Relaxed surfaces of Nb5Si3 (I4/mcm)

Miller indices refer to the conventional cell with roughly a = 6.6 Å, c = 11.9 Å. A slab's termination, or an adsorbate's site, needn't be the most stable one. Unless it was free, the lattice is the bulk crystal's, which may come from another functional.

A (213) slab (50 Nb and 30 Si atoms), relaxed in r2SCAN+rVV10 with the first 26 atoms held:
80
Lattice="7.5338 0 0 2.8682 14.4172 0 0 0 25.9849" pbc="T T F"
Si 6.998 12.097 10.928
Nb 1.797 7.136 11.518
Si 4.13 2.176 12.108
Nb 4.621 12.573 12.179
Si 7.897 3.266 12.394
Nb 6.508 7.701 12.431
Si 10.027 14.106 12.429
Nb 2.707 4.456 12.574
Nb 3.667 9.263 12.569
Nb 9.331 11.633 12.698
Nb 5.554 4.392 12.821
Nb 7.462 14.002 12.826
Nb 1.753 1.147 12.964
Si 7.897 5.582 13.001
Si 8.636 9.159 12.966
Nb 6.508 10.693 13.216
Si 4.13 6.672 13.287
Nb 6.463 1.712 13.877
Nb 1.753 7.148 14.538
Si 4.13 11.169 14.467
Nb 3.64 2.276 14.79
Si 7.158 8.681 14.788
Si 7.897 12.259 14.753
Nb 0.798 3.839 14.928
Nb 2.707 13.449 14.933
Nb 6.463 6.208 15.057
Si 5.368 10.543 7.507
Si 9.872 13.026 7.557
Si 6.088 14.121 7.55
Nb 7.483 9.101 7.761
Nb 1.673 4.121 7.902
Si 3.213 2.04 8.003
Si 3.947 5.577 8.028
Nb 6.604 5.756 8.029
Nb 4.796 8.044 7.997
Nb 5.545 0.752 8.175
Nb 2.71 10.477 8.153
Nb 0.876 0.793 8.25
Nb 7.459 12.016 8.289
Si 6.966 3.043 8.553
Nb 1.758 7.106 8.633
Nb 4.614 12.561 9.03
Nb 4.603 3.53 9.677
Si 6.981 7.615 9.835
Si 3.253 8.693 9.973
Si 2.534 5.116 10.06
Nb 9.333 13.119 10.144
Nb 3.651 0.285 10.175
Nb 5.573 9.897 10.177
Nb 1.787 2.633 10.29
Nb 7.424 5.015 10.474
Nb 8.422 9.823 10.466
Si 1.114 0.129 10.636
Nb 4.627 6.563 10.568
Si 3.251 11.009 10.633
Nb 6.496 1.693 10.877
Nb 4.612 8.551 15.212
Nb 5.559 13.362 15.221
Si 5.715 3.723 15.338
Nb 9.331 10.137 15.256
Si 5.01 0.151 15.412
Si 1.293 1.238 15.582
Nb 3.64 5.277 15.653
Nb 6.522 10.702 16.354
Nb 6.493 1.734 16.77
Si 1.295 5.79 16.857
Nb 3.672 11.256 17.095
Nb 7.383 8.045 17.16
Nb 8.411 12.783 17.238
Nb 2.715 8.031 17.274
Nb 3.474 0.767 17.375
Nb 1.706 3.157 17.371
Si 5.075 6.844 17.396
Si 4.358 3.215 17.481
Nb 6.513 4.727 17.517
Nb 3.637 14.161 17.64
Si 8.797 10.231 17.847
Si 5.042 9.177 17.852
Si 5.757 12.71 17.889
Nb 3.338 5.34 18.426

A (310) slab (50 Nb and 30 Si atoms), relaxed in r2SCAN+rVV10:
80
Lattice="11.8574 0 0 -5.9287 10.3943 0 0 0 24.1035" pbc="T T F"
Si 0 2.026 7.294
Si 5.929 0.489 7.704
Si 0 5.697 7.689
Nb 4.154 2.357 7.777
Nb 7.703 2.357 7.777
Nb 3.777 5.787 7.858
Nb 8.081 5.787 7.858
Nb 0 8.247 7.9
Nb 5.929 8.31 7.889
Si -3.122 8.39 7.945
Si 3.122 8.39 7.945
Si 5.929 4.18 7.998
Nb 1.704 0.422 8.37
Nb 10.153 0.422 8.37
Nb -1.744 3.7 8.36
Nb 1.744 3.7 8.36
Si 5.929 6.245 9.349
Nb -1.766 6.6 9.615
Nb 1.766 6.6 9.615
Nb -1.759 10.031 9.555
Nb 1.759 10.031 9.555
Nb 5.929 2.099 9.89
Si 5.929 9.845 9.937
Nb 0 2.087 10.005
Si 2.969 2.074 10.044
Si 8.888 2.074 10.044
Si 0 4.704 9.958
Nb 4.184 4.53 10.284
Nb 7.673 4.53 10.284
Nb -4.199 7.949 10.369
Nb 4.199 7.949 10.369
Si 0 8.289 10.435
Si 5.929 0.035 11.492
Nb 1.75 0.346 11.688
Nb 10.108 0.346 11.688
Nb -1.743 3.821 11.717
Nb 1.743 3.821 11.717
Si 5.929 3.641 11.983
Si -2.961 6.237 12.052
Nb 0 6.237 12.052
Si 2.961 6.237 12.052
Nb 5.929 6.237 12.052
Si 5.929 8.832 12.121
Nb 4.179 1.733 12.415
Nb 7.678 1.733 12.415
Nb -1.743 8.653 12.386
Nb 1.743 8.653 12.386
Si 0 2.044 12.612
Si 0 4.184 13.668
Nb 4.199 4.524 13.735
Nb 7.659 4.524 13.735
Nb -4.184 7.943 13.82
Nb 4.184 7.943 13.82
Si 2.96 0.005 14.059
Si 8.898 0.005 14.059
Si 0 7.769 14.146
Nb 0 10.386 14.099
Si 5.929 2.629 14.166
Nb 5.929 10.374 14.214
Nb 1.759 2.442 14.549
Nb 10.098 2.442 14.549
Nb -1.766 5.873 14.488
Nb 1.766 5.873 14.488
Si 5.929 6.228 14.754
Nb 4.225 1.657 15.733
Nb 7.633 1.657 15.733
Nb -1.744 8.773 15.744
Nb 1.744 8.773 15.744
Si 5.929 8.293 16.105
Si 3.122 4.083 16.159
Si 8.735 4.083 16.159
Nb 0 4.226 16.203
Nb 5.929 4.163 16.214
Nb -3.777 6.686 16.245
Nb 3.777 6.686 16.245
Nb -4.154 10.116 16.327
Nb 4.154 10.116 16.327
Si 0 1.59 16.4
Si 0 6.776 16.414
Si 5.929 0.053 16.809

A (114) slab (50 Nb and 30 Si atoms), relaxed in r2SCAN+rVV10 with the first 26 atoms held:
80
Lattice="9.2969 0 0 4.6485 11.0264 0 0 0 27.0975" pbc="T T F"
Nb 10.075 10.016 11.378
Nb 13.168 10.016 11.378
Nb 2.324 2.894 11.732
Si 6.973 6.157 11.745
Nb 6.973 8.712 12.209
Si 3.521 5.147 12.389
Si 10.424 5.147 12.389
Nb 6.973 1.583 12.568
Si 6.973 4.138 13.032
Nb 11.621 7.401 13.046
Nb 0.778 0.279 13.4
Nb 3.871 0.279 13.4
Nb 4.648 3.188 13.638
Nb 9.297 3.188 13.638
Si 4.648 8.701 13.638
Si 9.297 8.701 13.638
Nb 5.426 6.097 13.877
Nb 8.519 6.097 13.877
Si 2.324 2.237 14.244
Nb 11.621 10.001 14.231
Nb 2.324 4.793 14.709
Si 5.776 1.228 14.888
Si 8.17 1.228 14.888
Nb 6.973 8.69 15.068
Si 2.324 0.219 15.532
Nb 6.973 3.481 15.545
Si 5.795 1.942 7.349
Si 8.151 1.942 7.349
Nb 6.973 9.558 7.721
Si 2.324 1.123 7.913
Nb 6.973 4.018 8.377
Nb 0.063 0.045 8.631
Nb 4.585 0.045 8.631
Nb 3.983 8.037 8.564
Nb 9.963 8.037 8.564
Si 4.713 5.519 8.74
Si 9.232 5.519 8.74
Nb 3.926 2.897 8.943
Nb 10.019 2.897 8.943
Si 11.621 10.045 8.886
Nb 6.973 6.818 9.316
Nb 6.973 1.536 9.755
Si 5.783 9.102 9.909
Si 8.163 9.102 9.909
Nb 2.324 5.422 9.961
Nb 2.324 0.312 10.543
Si 11.621 8.095 10.5
Nb 5.431 4.148 10.942
Nb 8.514 4.148 10.942
Si 4.647 1.566 11.143
Si 9.298 1.566 11.143
Nb 4.645 7.107 11.129
Nb 9.3 7.107 11.129
Nb 3.847 7.383 15.931
Nb 10.099 7.383 15.931
Si 4.642 4.813 16.122
Si 9.303 4.813 16.122
Nb 4.645 10.298 16.156
Nb 9.3 10.298 16.156
Nb 3.858 2.236 16.356
Nb 10.088 2.236 16.356
Nb 6.973 6.063 16.759
Si 11.621 9.324 16.787
Nb 6.973 0.986 17.33
Si 5.782 8.306 17.381
Si 8.163 8.306 17.381
Nb 2.324 4.852 17.523
Nb 6.973 10.65 17.976
Nb 5.445 3.485 18.264
Nb 8.5 3.485 18.264
Si 11.621 7.346 18.49
Si 4.586 0.911 18.613
Si 9.359 0.911 18.613
Nb 4.704 6.284 18.596
Nb 9.242 6.284 18.596
Nb 2.324 2.427 18.746
Nb 3.98 9.391 18.707
Nb 9.965 9.391 18.707
Si 6.973 5.229 19.417
Nb 6.973 7.803 19.545

A (102) slab (50 Nb and 30 Si atoms), relaxed in r2SCAN+rVV10:
80
Lattice="6.5739 0 0 0 17.7049 0 0 0 24.7427" pbc="T T F"
Si 2.336 4.616 7.254
Si 4.238 13.468 7.254
Nb 2.061 1.866 7.583
Nb 4.513 10.719 7.583
Nb 6.521 4.081 8.042
Nb 1.073 6.761 7.991
Si 3.295 8.411 8.01
Nb 0.053 12.934 8.042
Nb 5.501 15.613 7.991
Si 3.279 17.264 8.01
Nb 5.382 1.16 8.226
Si 4.082 3.364 8.216
Nb 1.191 10.012 8.226
Si 2.492 12.216 8.216
Nb 4.241 5.937 8.688
Nb 2.333 14.789 8.688
Si 0.738 2.19 9.621
Nb 5.513 8.375 9.582
Si 5.836 11.043 9.621
Nb 1.061 17.228 9.582
Nb 2.157 4.325 9.979
Nb 4.417 13.177 9.979
Nb 3.245 1.547 10.097
Nb 3.329 10.4 10.097
Si 6.511 5.914 10.194
Si 0.063 14.767 10.194
Nb 2.169 7.491 10.333
Nb 4.405 16.343 10.333
Si 5.685 0.891 10.745
Nb 5.373 3.526 10.701
Si 0.889 9.743 10.745
Nb 1.201 12.379 10.701
Nb 4.348 5.935 11.818
Si 4.14 8.566 11.777
Nb 2.226 14.788 11.818
Si 2.434 17.419 11.777
Nb 1.058 1.901 12.205
Nb 5.516 10.753 12.205
Si 3.223 3.515 12.371
Nb 0 7.941 12.371
Si 3.351 12.367 12.371
Nb 0 16.794 12.371
Nb 1.058 5.129 12.538
Nb 5.516 13.981 12.538
Nb 4.348 1.095 12.925
Nb 2.226 9.947 12.925
Si 2.434 7.316 12.966
Si 4.14 16.168 12.966
Nb 5.373 3.504 14.042
Si 5.685 6.139 13.998
Nb 1.201 12.356 14.042
Si 0.889 14.992 13.998
Nb 4.405 8.392 14.41
Nb 2.169 17.244 14.41
Si 6.511 1.116 14.548
Si 0.063 9.968 14.548
Nb 3.245 5.482 14.646
Nb 3.329 14.335 14.646
Nb 2.157 2.705 14.764
Nb 4.417 11.557 14.764
Si 0.738 4.84 15.121
Si 5.836 13.692 15.121
Nb 1.061 7.507 15.161
Nb 5.513 16.359 15.161
Nb 4.241 1.093 16.055
Nb 2.333 9.945 16.055
Si 4.082 3.666 16.527
Nb 5.382 5.87 16.516
Si 2.492 12.519 16.527
Nb 1.191 14.722 16.516
Nb 6.521 2.948 16.701
Si 3.279 7.471 16.732
Nb 0.053 11.801 16.701
Si 3.295 16.323 16.732
Nb 1.073 0.269 16.751
Nb 5.501 9.121 16.751
Nb 2.061 5.164 17.16
Nb 4.513 14.016 17.16
Si 2.336 2.414 17.488
Si 4.238 11.266 17.488

A (312) slab (60 Nb and 36 Si atoms), relaxed in r2SCAN+rVV10:
96
Lattice="7.5338 0 0 3.5948 17.3361 0 0 0 26.6875" pbc="T T F"
Si 6.972 9.751 7.605
Nb 9.112 8.389 7.695
Si 7.238 14.696 7.846
Nb 8.594 5.611 7.902
Si 1.4 0.283 8.305
Si 6.178 4.674 8.27
Nb 4.691 14.984 8.346
Nb 9.317 11.118 8.409
Nb 6.528 12.24 8.361
Nb 7.779 2.653 8.499
Si 3.849 7.497 8.604
Nb 6.52 7.251 8.797
Nb 4.708 10.1 8.937
Si 4.061 12.64 9.3
Nb 9.283 14.12 9.366
Nb 7.363 16.84 9.412
Nb 4.733 2.717 9.502
Si 2.362 4.015 9.508
Nb 10.211 17.118 9.58
Si 2.518 9.149 9.922
Nb 4.625 5.547 10.248
Nb 1.806 6.673 10.238
Nb 7.483 9.506 10.234
Si 7.975 12.11 10.373
Nb 6.462 14.248 10.396
Si 5.02 16.417 10.409
Nb 1.85 1.649 10.646
Nb 7.473 4.556 10.662
Si 6.836 2.012 10.798
Nb 4.606 8.426 11.287
Nb 2.73 11.343 11.302
Si 6.968 7.124 11.425
Si 8.791 15.79 11.397
Nb 5.566 11.562 11.459
Nb 3.63 14.425 11.46
Si 5.342 3.6 11.839
Nb 4.698 1.052 12.054
Nb 2.78 3.933 12.139
Si 3.272 6.489 12.323
Nb 11.105 17.333 12.344
Nb 1.823 8.675 12.4
Si 7.921 10.828 12.42
Nb 8.34 13.408 12.612
Nb 6.4 16.301 12.596
Si 5.77 13.753 12.84
Nb 7.474 2.871 13.24
Si 2.323 1.554 13.344
Nb 5.57 5.742 13.251
Si 4.139 10.202 13.343
Nb 8.427 6.014 13.436
Nb 6.522 8.885 13.447
Si 4.288 15.338 13.848
Nb 3.658 12.791 14.091
Nb 9.251 15.683 14.076
Si 6.076 0.928 14.268
Nb 4.64 3.081 14.288
Nb 6.486 11.759 14.344
Si 3.191 5.267 14.365
Nb 3.683 7.822 14.549
Nb 9.299 10.704 14.634
Si 8.655 8.156 14.849
Nb 0.897 0.194 15.228
Nb 6.428 14.667 15.227
Si 7.029 4.632 15.263
Si 8.8 13.302 15.29
Nb 3.733 0.412 15.386
Nb 1.856 3.33 15.401
Si 7.161 9.744 15.889
Nb 6.524 7.199 16.026
Nb 4.613 10.107 16.041
Si 5.038 12.675 16.278
Nb 3.595 14.843 16.292
Si 9.617 16.981 16.315
Nb 4.657 5.082 16.449
Nb 1.838 6.208 16.44
Nb 6.514 2.25 16.454
Si 3.945 2.606 16.766
Nb 7.381 11.974 17.107
Si 4.101 7.741 17.179
Nb 9.264 9.039 17.186
Nb 2.695 12.252 17.275
Nb 8.308 14.972 17.322
Si 5.997 16.452 17.387
Nb 1.755 1.655 17.751
Nb 7.477 4.505 17.89
Si 2.614 4.259 18.083
Nb 6.218 9.103 18.189
Nb 4.68 0.637 18.278
Nb 5.367 14.107 18.341
Nb 3.53 16.852 18.327
Si 7.819 7.081 18.418
Si 5.063 11.473 18.383
Nb 5.403 6.145 18.786
Si 10.354 14.396 18.842
Nb 4.884 3.367 18.993
Si 7.025 2.005 19.083

A (211) slab (40 Nb and 24 Si atoms), relaxed in r2SCAN+rVV10 with the first 25 atoms held:
64
Lattice="7.5338 0 0 -1.0708 11.9182 0 0 0 25.8697" pbc="T T F"
Nb -0.072 5.391 10.771
Si 1.262 11.789 10.957
Nb 1.842 2.54 11.243
Nb 3.64 10.483 11.248
Nb 2.707 7.397 11.62
Nb 4.666 1.555 11.67
Nb 5.554 7.632 11.72
Nb -0.045 0.571 12.098
Nb 4.621 4.546 12.092
Si 6.998 3.24 12.384
Nb 0.798 9.638 12.57
Si 5.768 10.015 12.73
Si 0.363 7.048 12.773
Nb 1.797 4.924 13.097
Si 3.231 2.8 13.422
Si 4.29 11.75 13.465
Nb 2.796 0.209 13.624
Si 4.13 6.608 13.81
Nb 6.508 5.302 14.102
Nb 3.64 9.277 14.096
Nb 5.575 2.215 14.474
Nb 6.463 8.292 14.524
Nb 0.888 2.451 14.574
Nb 6.418 11.283 14.946
Nb 1.753 7.308 14.951
Nb 4.834 3.51 7.545
Si 6.046 1.209 7.618
Si -0.314 10.132 7.644
Si 7.025 5.155 8.136
Nb 4.67 10.532 8.102
Nb 1.764 3.667 8.51
Nb 6.54 7.777 8.538
Nb 1.796 6.673 8.747
Nb 0.901 0.598 8.838
Nb 3.77 0.92 8.982
Nb 1.74 9.801 9.234
Nb 4.681 5.729 9.373
Si 4.071 8.344 9.416
Nb 6.522 2.92 9.674
Si 6.111 0.346 9.903
Si 3.959 3.282 9.862
Nb 6.453 10.102 10.231
Si 2.475 5.024 10.595
Si 0.434 7.981 10.551
Si 1.265 9.979 15.195
Nb 3.645 4.441 15.364
Si 3.153 1.843 15.619
Si 1.088 4.854 15.652
Nb 3.595 11.668 15.952
Si 5.021 9.516 16.267
Nb 4.611 6.915 16.459
Si -0.362 6.578 16.562
Nb 6.341 4.064 16.682
Si 7.047 1.486 16.784
Nb 1.829 0.032 16.945
Nb -0.158 9.025 17.187
Nb 2.698 9.272 17.32
Nb 1.816 3.121 17.394
Nb 4.554 2.088 17.641
Nb 2.085 6.371 17.57
Si 4.024 4.632 18
Nb 5.317 11.236 18.11
Si 5.035 8.658 18.467
Si 2.797 11.649 18.531

A (314) slab (70 Nb and 42 Si atoms), relaxed in r2SCAN+rVV10 with the first 45 atoms held:
112
Lattice="7.5338 0 0 -1.7974 19.9814 0 0 0 27.4231" pbc="T T F"
Nb -0.045 2.533 11.523
Nb 0.909 5.866 11.526
Nb 3.756 5.772 11.764
Nb 4.71 9.104 11.767
Si 6.1 6.933 12.083
Nb 1.869 10.639 12.089
Nb 2.823 13.972 12.092
Nb 4.666 2.986 12.496
Si 2.333 7.982 12.496
Si -0.695 10.489 12.47
Nb 0 12.977 12.496
Si 0.695 15.465 12.522
Si 5.201 17.972 12.496
Nb 4.71 11.982 12.9
Nb 5.665 15.315 12.903
Si 1.434 19.021 12.909
Nb 5.575 0.2 13.228
Nb 2.823 16.85 13.225
Nb 0.888 0.107 13.466
Nb 1.842 3.439 13.469
Si 3.231 1.268 13.785
Nb 6.535 4.974 13.791
Nb -0.045 8.306 13.795
Si 6.998 2.317 14.198
Si 3.97 4.824 14.172
Nb 4.666 7.312 14.198
Si 5.361 9.799 14.224
Si 2.333 12.307 14.198
Nb 0 17.303 14.198
Nb 1.842 6.317 14.602
Nb 2.796 9.649 14.605
Si 6.1 13.356 14.611
Nb -0.045 11.185 14.927
Nb 0.909 14.517 14.93
Nb 3.756 14.423 15.168
Nb 4.71 17.755 15.171
Nb 4.621 2.641 15.497
Si 6.1 15.584 15.487
Nb 1.869 19.291 15.493
Nb 1.797 1.647 15.9
Si 2.493 4.134 15.926
Si -0.535 6.642 15.9
Nb 4.666 11.638 15.9
Si 2.333 16.633 15.9
Si -0.695 19.141 15.875
Nb -1.487 19.876 7.589
Si 4.405 16.029 7.688
Si 4.273 18.291 8.399
Nb 4.629 0.432 8.517
Nb -0.872 17.144 8.481
Nb 1.991 17.124 8.539
Si 6.784 1.911 8.737
Nb 1.89 1.957 8.863
Si 0.715 6.843 8.934
Nb 2.83 5.375 8.995
Nb 0.125 4.331 9.143
Si 0.543 19.285 9.119
Si 5.216 9.314 9.209
Nb 3.088 14.324 9.156
Si 1.417 10.369 9.384
Nb 4.64 3.294 9.624
Nb 5.597 6.706 9.552
Nb 2.793 8.206 9.867
Nb 3.75 11.407 10.078
Si 1.407 12.634 10.11
Nb -0.017 14.834 10.102
Nb -0.923 11.407 10.193
Nb 5.701 19.638 10.335
Nb 4.724 16.346 10.389
Nb -0.044 8.662 10.682
Si 5.407 1.155 10.811
Si 5.177 13.642 10.762
Si 2.173 16.095 10.776
Nb 2.877 18.631 10.765
Si 2.307 3.653 10.862
Nb 2.773 0.998 11.233
Si 6.117 4.716 11.155
Nb 0.035 17.645 11.241
Nb -0.053 3.973 16.337
Si 3.218 7.68 16.321
Nb 6.528 0.684 16.433
Nb 4.668 5.527 16.562
Nb 5.58 8.843 16.626
Nb 0.897 8.735 16.903
Nb 1.856 12.098 16.905
Nb -0.97 13.567 17.137
Nb -0.014 16.964 17.128
Si 3.215 9.899 17.244
Si -0.496 10.95 17.522
Si 4.16 1.025 17.625
Si 3.952 13.492 17.577
Nb 1.852 5.952 17.73
Nb 4.7 15.973 17.704
Si 5.377 18.484 17.825
Nb 2.754 18.278 17.853
Nb 1.854 14.933 17.966
Nb 0.107 19.896 18.137
Nb 2.715 3.225 18.212
Si 0.376 1.974 18.275
Nb 5.581 3.266 18.264
Nb 6.542 6.419 18.53
Nb 4.705 11.348 18.741
Nb 3.761 7.919 18.847
Si 0.374 4.234 19.019
Si 4.126 5.321 19.144
Si -0.506 15.309 19.124
Nb 1.69 10.334 19.278
Nb 6.524 9.251 19.408
Si 1.104 7.791 19.474
Nb -0.13 12.638 19.515
Si 2.54 12.809 19.566
Nb 4.923 14.069 19.805

A (314) slab (70 Nb and 42 Si atoms), relaxed in r2SCAN+rVV10 with the first 39 atoms held:
112
Lattice="7.5338 0 0 -1.7974 19.9814 0 0 0 27.1012" pbc="T T F"
Nb 0.045 8.996 11.605
Nb 0.999 12.328 11.608
Si 4.302 16.035 11.614
Nb 5.692 13.863 11.93
Nb -0.888 17.196 11.933
Nb 4.71 0.453 12.174
Nb 1.959 17.102 12.171
Nb 1.869 1.988 12.496
Nb 2.823 5.32 12.499
Si 4.302 18.263 12.49
Si 6.838 1.838 12.877
Nb 0 4.326 12.903
Si 0.695 6.813 12.929
Si 5.201 9.321 12.903
Nb 2.868 14.316 12.903
Si 0.535 19.312 12.903
Nb 4.71 3.331 13.307
Nb 5.665 6.663 13.31
Si 1.434 10.37 13.316
Nb 2.823 8.198 13.632
Nb 3.778 11.531 13.635
Nb -0.909 11.437 13.873
Nb 0.045 14.769 13.876
Si 1.434 12.598 14.192
Nb 4.737 16.304 14.198
Nb 5.692 19.637 14.201
Si 5.361 1.148 14.631
Si 2.333 3.656 14.605
Nb 0 8.651 14.605
Si 5.201 13.647 14.605
Si 2.173 16.154 14.579
Nb 2.868 18.642 14.605
Nb 2.796 0.998 15.012
Si 6.1 4.705 15.018
Nb 0.045 17.647 15.009
Nb -0.045 2.533 15.334
Nb 0.909 5.866 15.337
Nb 3.756 5.772 15.575
Nb 4.71 9.104 15.578
Si 3.561 3.846 7.625
Si 0.304 18.859 7.624
Nb 2.849 18.923 7.631
Nb 5.731 2.428 7.74
Nb 3.006 1.318 7.821
Si 0.55 6.317 7.958
Si 3.378 16.366 8.046
Si 4.299 7.404 8.08
Nb 0.901 3.717 8.26
Nb 7.483 0.399 8.356
Nb 5.667 5.229 8.575
Nb 6.626 8.368 8.836
Si 4.301 9.664 8.804
Nb 1.958 8.398 8.902
Nb 2.774 11.731 8.965
Nb 1.011 16.718 9.173
Si 5.045 13.126 9.279
Nb 0.135 13.345 9.257
Nb 2.818 5.68 9.364
Nb 5.7 15.624 9.441
Si -1.152 18.105 9.376
Si 0.522 10.609 9.474
Si 5.153 0.685 9.577
Si 1.472 1.734 9.857
Nb 2.889 14.646 9.962
Nb 3.842 18.063 9.984
Nb 3.776 2.908 10.199
Nb 1.006 19.499 10.223
Nb 6.622 2.81 10.495
Nb -0.006 6.108 10.54
Nb 5.691 10.946 10.659
Si 1.45 3.957 10.781
Nb 4.722 7.675 10.76
Si 5.169 5.01 11.204
Si 2.185 7.461 11.196
Nb 2.87 9.988 11.152
Si 3.625 12.476 11.228
Si 0.518 15.013 11.207
Nb -1.761 19.979 11.2
Si 6.083 6.921 15.948
Nb 1.897 10.647 15.872
Nb 2.831 13.971 15.863
Si 2.359 7.987 16.24
Si 5.251 17.959 16.239
Si -0.737 10.483 16.291
Nb -0.015 12.992 16.335
Si 0.692 15.518 16.331
Nb 4.708 2.98 16.414
Nb 5.67 15.269 16.727
Nb 4.712 11.98 16.768
Nb 5.612 0.199 16.914
Nb 2.928 16.818 17.021
Si 1.478 19.015 16.958
Nb 0.899 0.153 17.146
Nb 1.873 3.426 17.232
Nb 0.03 8.342 17.477
Nb 6.603 4.925 17.551
Si 3.26 1.268 17.723
Si 6.981 2.308 17.888
Nb 4.541 7.309 17.961
Si 2.351 12.339 18
Nb -0.164 17.329 17.985
Nb 1.829 6.256 18.101
Si 3.949 4.796 18.167
Nb 2.779 9.684 18.237
Si 5.423 9.732 18.358
Nb 0.046 11.219 18.581
Nb 0.895 14.484 18.567
Nb 3.745 14.52 18.619
Si 6.118 13.333 18.706
Nb 4.805 17.667 18.722
Nb 4.37 11.742 19.533
Si 6.081 15.606 19.475

A (215) slab (60 Nb and 36 Si atoms), relaxed in r2SCAN+rVV10 with the first 34 atoms held:
96
Lattice="11.9662 0 0 -2.9374 11.6001 0 0 0 25.6902" pbc="T T F"
Nb 0.573 3.276 10.917
Nb 10.16 5.131 11.082
Nb 7.782 6.986 11.246
Si 5.08 7.222 11.543
Nb 2.361 0.645 11.555
Nb 5.376 4.51 11.552
Si 6.987 2.437 11.767
Si 1.779 11.175 11.795
Nb 8.984 9.769 11.86
Nb 0 9.314 12.005
Nb 2.983 8.859 12.149
Si 7.917 4.591 12.242
Si -1.779 7.452 12.214
Nb 9.528 2.517 12.458
Nb 0.576 6.383 12.454
Si 6.886 11.405 12.466
Nb 7.121 0.042 12.763
Nb 4.743 1.896 12.927
Nb 2.365 3.751 13.092
Nb -0.042 1.275 13.397
Si -0.337 3.988 13.389
Nb 5.973 9.01 13.401
Si 8.327 7.941 13.641
Si -1.368 10.802 13.613
Nb 3.566 6.534 13.706
Nb 6.549 6.079 13.85
Nb 9.531 5.624 13.994
Si 2.5 1.356 14.088
Si 4.77 4.218 14.06
Nb 7.125 3.148 14.3
Si 1.469 8.171 14.312
Nb 1.173 10.883 14.303
Nb -1.233 8.407 14.609
Nb 8.355 10.262 14.773
Nb -2.795 11.475 7.639
Nb 9.481 1.875 7.761
Si 3.725 6.008 7.942
Si 5.807 8.882 7.907
Si 6.884 2.038 7.982
Nb 1.362 7.043 8.002
Nb 4.151 11.006 8.043
Si 0.055 2.376 8.158
Si 6.754 11.006 8.271
Nb 1.929 4.176 8.407
Nb 10.754 4.673 8.367
Nb 4.881 3.836 8.698
Si 8.739 6.293 8.844
Nb 2.309 1.264 8.931
Nb 8.281 8.992 9.044
Nb 5.997 6.562 9.127
Nb 3.624 8.315 9.188
Nb 1.192 10.186 9.468
Nb 7.759 3.918 9.629
Si -1.469 10.407 9.66
Nb -1.146 7.723 9.773
Si 0.479 5.658 9.926
Nb 5.346 1.409 10.044
Si 10.183 2.789 9.972
Nb 8.364 0.919 10.132
Nb 11.344 0.463 10.225
Si 1.395 7.821 10.405
Si 3.604 10.647 10.394
Si 3.271 3.052 10.646
Nb 3.003 5.748 10.591
Nb 5.995 9.634 10.565
Nb 8.891 0.555 14.966
Si 6.212 0.735 15.173
Nb 0.559 5.761 15.294
Nb 3.544 9.644 15.268
Si 5.148 7.584 15.446
Si 2.958 4.75 15.472
Nb 1.132 2.872 15.735
Nb 10.104 3.367 15.697
Nb 4.172 2.38 15.802
Si 11.277 1.014 15.877
Si 6.066 9.747 15.934
Nb 7.694 7.667 16.079
Si 8.006 4.994 16.169
Nb -1.195 11.465 16.229
Nb 5.377 5.236 16.373
Nb 2.919 7.078 16.686
Nb 0.545 8.815 16.747
Nb 10.271 6.46 16.752
Nb 7.105 2.486 16.904
Si -2.201 9.115 17.003
Nb 1.692 11.556 17.147
Nb 7.745 10.746 17.482
Nb 4.628 11.26 17.465
Si 9.457 1.501 17.553
Si -0.282 4.351 17.574
Nb 2.337 4.357 17.803
Nb 5.184 8.35 17.85
Si 2.66 1.731 17.873
Si 0.712 6.461 17.939
Si 2.834 9.395 17.917
Nb 0.111 1.867 18.087

A (112) slab (30 Nb and 18 Si atoms), relaxed in r2SCAN+rVV10 with the first 16 atoms held:
48
Lattice="7.5338 0 0 0 9.2969 0 0 0 24.9399" pbc="T T F"
Si 0.695 6.973 11.048
Nb 2.823 5.426 11.195
Nb 2.823 8.519 11.195
Nb 5.665 6.973 11.458
Nb 0 0 11.935
Nb 0 4.648 11.935
Nb 1.869 2.324 12.412
Nb 4.71 0.778 12.675
Nb 4.71 3.871 12.675
Si 6.838 2.324 12.822
Nb 0.909 6.973 13.636
Si 2.333 0 13.764
Si 2.333 4.648 13.764
Si 6.1 5.776 13.764
Si 6.1 8.17 13.764
Nb 3.756 6.973 13.892
Si 3.457 2.324 7.154
Nb 5.689 0.997 7.782
Nb 5.689 3.651 7.782
Nb 0.845 2.324 7.873
Nb 2.959 0.044 8.315
Nb 2.959 4.604 8.315
Si 2.083 6.973 8.844
Nb 4.733 6.973 8.865
Nb 7.505 5.367 9.132
Nb 7.505 8.578 9.132
Nb 3.756 2.324 9.951
Si 5.161 0.003 10.141
Si 1.445 1.123 10.081
Si 1.445 3.526 10.081
Si 5.161 4.645 10.141
Nb 6.619 2.324 10.279
Si 5.331 2.324 14.651
Nb 7.516 0.797 14.774
Nb 7.516 3.851 14.774
Nb 2.787 2.324 15.118
Nb 4.7 4.666 15.703
Nb 4.7 9.279 15.703
Nb 6.606 6.973 16.057
Nb 1.856 5.381 16.301
Nb 1.856 8.564 16.301
Si 3.901 6.973 16.618
Nb 5.588 2.324 17.095
Si 6.989 0.064 17.248
Si 6.989 4.584 17.248
Nb 0.904 2.324 17.268
Si 3.229 1.143 17.53
Si 3.229 3.505 17.53
